Relaxed structures: Fm-3m KF(100) on Cmcm Ta3N5(110)

4 cells of KF(100) on 1 of Ta3N5(110), with [001] along [1-10]; the film is strained by +3.8% and −2.7% in the plane and +0.1% along its normal. The learned potential PET-MAD placed the film on the substrate, for up to three pairs of terminations. DFT then relaxed up to 6 Å on each side of the interface, with the rest of the substrate held and the rest of the film rigid, and the same atoms of each slab alone.

The interface (28 F, 28 K, 70 N and 42 Ta atoms), relaxed in r2SCAN+rVV10:
168
Lattice="5.4743 0 0 0 10.272 0 0 0 56" pbc="T T F"
N 0.017 5.902 6.869
N 0.022 9.509 6.872
N 0.725 2.568 7.173
Ta 0.86 7.705 7.405
Ta 1.366 0.642 7.591
Ta 1.364 4.5 7.59
N 2.422 6.398 7.713
N 2.427 9.009 7.708
N 3.302 1.212 8.072
N 3.303 3.927 8.068
Ta 4.069 5.758 8.349
Ta 4.071 9.65 8.35
Ta 4.644 2.568 8.625
N 5.16 7.705 8.897
N 0.367 0.751 9.159
N 0.366 4.384 9.158
N 3.914 5.898 10.463
N 3.913 9.512 10.463
N 4.569 2.568 10.719
Ta 4.955 7.702 10.923
Ta 0.092 0.607 11.151
Ta 0.092 4.526 11.151
N 0.919 6.36 11.504
N 0.922 9.046 11.504
N 1.83 1.224 11.771
N 1.83 3.912 11.771
Ta 2.659 5.753 12.085
Ta 2.659 9.655 12.085
Ta 3.265 2.568 12.314
N 3.649 7.704 12.459
N 4.333 0.757 12.718
N 4.333 4.379 12.718
N 2.53 5.893 14.107
N 2.53 9.515 14.107
N 3.214 2.568 14.365
Ta 3.597 7.704 14.51
Ta 4.203 0.617 14.74
Ta 4.203 4.519 14.74
N 5.033 6.36 15.053
N 5.033 9.048 15.053
N 0.459 1.224 15.394
N 0.459 3.912 15.394
Ta 1.289 5.753 15.708
Ta 1.289 9.655 15.708
Ta 1.895 2.568 15.937
N 2.278 7.704 16.082
N 2.962 0.757 16.341
N 2.962 4.379 16.341
N 1.159 5.893 17.73
N 1.159 9.515 17.73
N 1.843 2.568 17.989
Ta 2.226 7.704 18.134
Ta 2.832 0.617 18.363
Ta 2.832 4.519 18.363
N 3.662 6.36 18.677
N 3.662 9.048 18.677
N 4.563 1.224 19.018
N 4.563 3.912 19.018
Ta 5.392 5.753 19.331
Ta 5.392 9.655 19.331
Ta 0.524 2.568 19.561
N 0.907 7.704 19.706
N 1.591 0.757 19.965
N 1.591 4.379 19.965
N 5.263 5.893 21.353
N 5.263 9.515 21.353
N 0.472 2.568 21.612
Ta 0.856 7.704 21.757
Ta 1.462 0.617 21.986
Ta 1.462 4.519 21.986
N 2.291 6.36 22.3
N 2.291 9.048 22.3
N 3.192 1.224 22.641
N 3.192 3.912 22.641
Ta 4.021 5.753 22.955
Ta 4.021 9.655 22.955
Ta 4.627 2.568 23.184
N 5.011 7.704 23.329
N 0.221 0.757 23.588
N 0.221 4.379 23.588
N 3.892 5.893 24.977
N 3.892 9.515 24.977
N 4.576 2.568 25.236
Ta 4.959 7.704 25.381
Ta 0.091 0.617 25.61
Ta 0.091 4.519 25.61
N 0.922 6.356 25.89
N 0.92 9.048 25.913
N 1.828 3.904 26.221
N 1.819 1.225 26.255
Ta 2.65 5.724 26.507
Ta 2.649 9.666 26.573
Ta 3.271 2.56 26.82
N 3.641 7.701 26.959
N 4.315 0.759 27.229
N 4.332 4.369 27.235
N 2.445 5.867 28.498
N 2.437 9.52 28.585
N 3.111 2.567 28.851
Ta 3.561 7.719 29.012
Ta 4.166 0.595 29.297
Ta 4.199 4.521 29.314
N 4.96 6.349 29.603
N 4.965 9.046 29.608
N 0.401 1.243 29.941
Ta 1.419 5.771 30.042
N 0.36 3.869 30.051
Ta 1.333 9.655 30.21
Ta 1.923 2.552 30.418
N 2.106 7.637 30.501
N 2.862 0.735 30.831
N 2.821 4.437 30.813
F 0.664 9.624 32.176
F 1.81 2.547 32.524
K 4.888 7.37 32.456
K 4.718 2.77 32.556
F 5.198 5.051 33.429
K 2.774 10.062 33.396
K 2.363 5.149 33.475
F 2.716 7.625 33.663
F 5.006 2.341 35.853
K 2.288 2.43 36.033
K 5.101 5.017 35.976
F 2.42 10.177 35.986
F 2.374 4.928 36.061
K 2.391 7.535 36.092
F 5.159 7.576 36.138
K 5.172 10.063 36.072
F 2.371 2.402 38.676
K 5.109 2.402 38.676
K 2.371 4.97 38.676
F 5.109 4.97 38.676
F 2.371 7.538 38.676
K 5.109 7.538 38.676
K 2.371 10.106 38.676
F 5.109 10.106 38.676
K 2.371 2.402 41.317
F 5.109 2.402 41.317
F 2.371 4.97 41.317
K 5.109 4.97 41.317
K 2.371 7.538 41.317
F 5.109 7.538 41.317
F 2.371 10.106 41.317
K 5.109 10.106 41.317
F 2.371 2.402 43.959
K 5.109 2.402 43.959
K 2.371 4.97 43.959
F 5.109 4.97 43.959
F 2.371 7.538 43.959
K 5.109 7.538 43.959
K 2.371 10.106 43.959
F 5.109 10.106 43.959
K 2.382 2.409 46.603
F 5.104 2.408 46.613
F 2.367 4.976 46.613
K 5.119 4.977 46.603
K 2.382 7.545 46.603
F 5.104 7.544 46.613
F 2.367 10.112 46.613
K 5.119 10.113 46.603
F 2.37 2.401 49.224
K 5.108 2.402 49.246
K 2.371 4.97 49.246
F 5.107 4.969 49.224
F 2.37 7.537 49.224
K 5.108 7.538 49.246
K 2.371 10.106 49.246
F 5.107 10.105 49.224

The strained slab of Fm-3m KF(100) alone (28 F and 28 K atoms), relaxed in r2SCAN+rVV10:
56
Lattice="5.4743 0 0 0 10.272 0 0 0 30.24" pbc="T T F"
F 2.429 2.321 7.209
K 5.167 2.321 7.191
K 2.43 4.889 7.191
F 5.167 4.889 7.209
F 2.429 7.457 7.209
K 5.167 7.457 7.191
K 2.43 10.025 7.191
F 5.167 10.025 7.209
K 2.43 2.321 9.838
F 5.166 2.321 9.83
F 2.429 4.889 9.83
K 5.168 4.889 9.838
K 2.43 7.457 9.838
F 5.166 7.457 9.83
F 2.429 10.025 9.83
K 5.168 10.025 9.838
F 2.43 2.321 12.479
K 5.168 2.321 12.479
K 2.43 4.889 12.479
F 5.168 4.889 12.479
F 2.43 7.457 12.479
K 5.168 7.457 12.479
K 2.43 10.025 12.479
F 5.168 10.025 12.479
K 2.43 2.321 15.12
F 5.168 2.321 15.12
F 2.43 4.889 15.12
K 5.168 4.889 15.12
K 2.43 7.457 15.12
F 5.168 7.457 15.12
F 2.43 10.025 15.12
K 5.168 10.025 15.12
F 2.43 2.321 17.762
K 5.168 2.321 17.762
K 2.43 4.889 17.762
F 5.168 4.889 17.762
F 2.43 7.457 17.762
K 5.168 7.457 17.762
K 2.43 10.025 17.762
F 5.168 10.025 17.762
K 2.441 2.328 20.406
F 5.163 2.326 20.416
F 2.426 4.894 20.416
K 5.178 4.896 20.406
K 2.441 7.464 20.406
F 5.163 7.462 20.416
F 2.426 10.03 20.416
K 5.178 10.032 20.406
F 2.429 2.32 23.027
K 5.168 2.32 23.049
K 2.43 4.888 23.049
F 5.166 4.888 23.027
F 2.429 7.456 23.027
K 5.168 7.456 23.049
K 2.43 10.024 23.049
F 5.166 10.024 23.027
